Relaxed structures: P63mc MgTe(11-20) on P-4m2 Si3Ge(110) [diamond structure (100)]

1 cell of MgTe(11-20) on 2 of Si3Ge(110), with [1-100] along [1-1-1]; the film is strained by +4.3% and −1.7% in the plane and −0.8% along its normal. The learned potential PET-MAD placed the film on the substrate, for up to three pairs of terminations. DFT then relaxed up to 6 Å on each side of the interface, with the rest of the substrate held and the rest of the film rigid, and the same atoms of each slab alone.

The interface (18 Ge, 8 H, 16 Mg, 54 Si and 16 Te atoms), relaxed in r2SCAN+rVV10:
112
Lattice="5.4703 5.496 0 -5.4703 5.496 0 0 0 56" pbc="T T F"
H -0.571 2.248 6.682
H -2.29 6.045 6.688
H 3.181 6.045 6.688
H -0.571 7.744 6.682
Si -1.432 6.9 7.555
Si 4.038 6.9 7.555
H -4.695 4.767 7.934
H 0.775 4.768 7.934
H -3.507 3.562 8.068
H 1.963 3.562 8.068
Ge -0.071 0.074 8.916
Ge -0.071 5.57 8.916
Si -2.695 2.713 8.974
Si -2.695 8.209 8.974
Si 1.348 1.402 10.289
Si -1.345 4.102 10.289
Si 1.348 6.898 10.289
Si -1.345 9.598 10.289
Si 0.007 2.755 11.668
Ge -2.741 5.493 11.653
Ge 2.729 5.493 11.653
Si 0.007 8.251 11.668
Si -1.372 1.408 13.023
Si 1.374 4.09 13.033
Si -1.372 6.904 13.023
Si 1.374 9.586 13.033
Ge 0 0 14.397
Si -2.735 2.748 14.397
Si 2.735 2.748 14.397
Ge 0 5.496 14.397
Si 1.368 1.401 15.764
Si -1.368 4.095 15.764
Si 1.368 6.897 15.764
Si -1.368 9.591 15.764
Si 0 2.748 17.132
Ge -2.735 5.496 17.132
Ge 2.735 5.496 17.132
Si 0 8.244 17.132
Si -1.368 1.401 18.5
Si 1.368 4.095 18.5
Si -1.368 6.897 18.5
Si 1.368 9.591 18.5
Ge 0 0 19.867
Si -2.735 2.748 19.867
Si 2.735 2.748 19.867
Ge 0 5.496 19.867
Si 1.368 1.401 21.235
Si -1.368 4.095 21.235
Si 1.368 6.897 21.235
Si -1.368 9.591 21.235
Si 0 2.748 22.602
Ge -2.735 5.496 22.602
Ge 2.735 5.496 22.602
Si 0 8.244 22.602
Si -1.368 1.401 23.97
Si 1.368 4.095 23.97
Si -1.368 6.897 23.97
Si 1.368 9.591 23.97
Ge 0 0 25.337
Si -2.735 2.748 25.337
Si 2.735 2.748 25.337
Ge 0 5.496 25.337
Si 1.37 1.395 26.679
Si -1.392 4.098 26.724
Si 1.384 6.897 26.722
Si -1.37 9.601 26.742
Si -0.012 2.709 28.04
Ge -2.76 5.521 28.099
Si 0.033 8.26 28.095
Ge 2.761 5.529 28.156
Si 1.224 4.117 29.429
Si -1.342 6.888 29.477
Si 1.34 9.628 29.534
Si -1.214 1.334 29.577
Si 2.935 3.077 30.573
Si -2.4 3.027 30.669
Ge -0.068 5.487 30.944
Ge -5.281 5.561 31.127
Si 3.726 4.438 32.27
Si -1.742 4.358 32.398
Mg 1.467 5.642 33.331
Mg -3.427 6.369 33.288
Te -0.978 7.968 33.779
Te 0.018 3.203 33.887
Te -3.79 5.263 35.885
Te 2.55 6.18 35.903
Mg -1.815 3.236 36.03
Mg -0.906 9.685 36.006
Te -0.135 3.427 38.237
Mg 0.943 6.004 38.185
Mg -3.622 6.894 38.169
Te -1.064 8.007 38.226
Mg -1.797 3.275 40.459
Te -3.813 5.279 40.46
Te 2.576 6.201 40.458
Mg -0.902 9.67 40.459
Te -0.159 3.453 42.716
Mg 0.938 6.023 42.717
Mg -3.637 6.922 42.717
Te -1.077 8.027 42.718
Mg -1.797 3.275 44.975
Te -3.813 5.279 44.976
Te 2.576 6.201 44.974
Mg -0.902 9.67 44.975
Te -0.166 3.434 47.234
Te -1.056 8.04 47.24
Mg 0.971 6.004 47.298
Mg -3.615 6.888 47.298
Mg -2.359 3.213 48.932
Mg 4.632 4.742 48.931
Te -3.783 5.429 49.642
Te 2.427 6.179 49.638

The strained slab of P63mc MgTe(11-20) alone (16 Mg and 16 Te atoms), relaxed in r2SCAN+rVV10:
32
Lattice="5.4703 5.496 0 -5.4703 5.496 0 0 0 30.24" pbc="T T F"
Te -0.235 3.665 7.067
Te -0.974 8.408 7.066
Mg 1.97 2.238 7.796
Mg 0.443 6.194 7.792
Mg -1.708 3.485 9.395
Mg -0.802 9.888 9.394
Te -3.714 5.539 9.491
Te 2.631 6.411 9.495
Te -0.09 3.666 11.71
Te -0.98 8.266 11.708
Mg 1.01 6.239 11.771
Mg -3.547 7.156 11.775
Mg -1.694 3.477 13.991
Te -3.71 5.481 13.992
Te 2.679 6.403 13.99
Mg -0.799 9.872 13.991
Te -0.056 3.655 16.248
Mg 1.041 6.225 16.249
Mg -3.534 7.124 16.249
Te -0.974 8.229 16.25
Mg -1.694 3.477 18.507
Te -3.71 5.481 18.508
Te 2.679 6.403 18.506
Mg -0.799 9.872 18.507
Te -0.063 3.636 20.766
Mg 1.074 6.206 20.83
Mg -3.512 7.09 20.83
Te -0.953 8.242 20.772
Mg -2.256 3.415 22.464
Mg 4.735 4.944 22.463
Te -3.68 5.631 23.174
Te 2.53 6.381 23.17
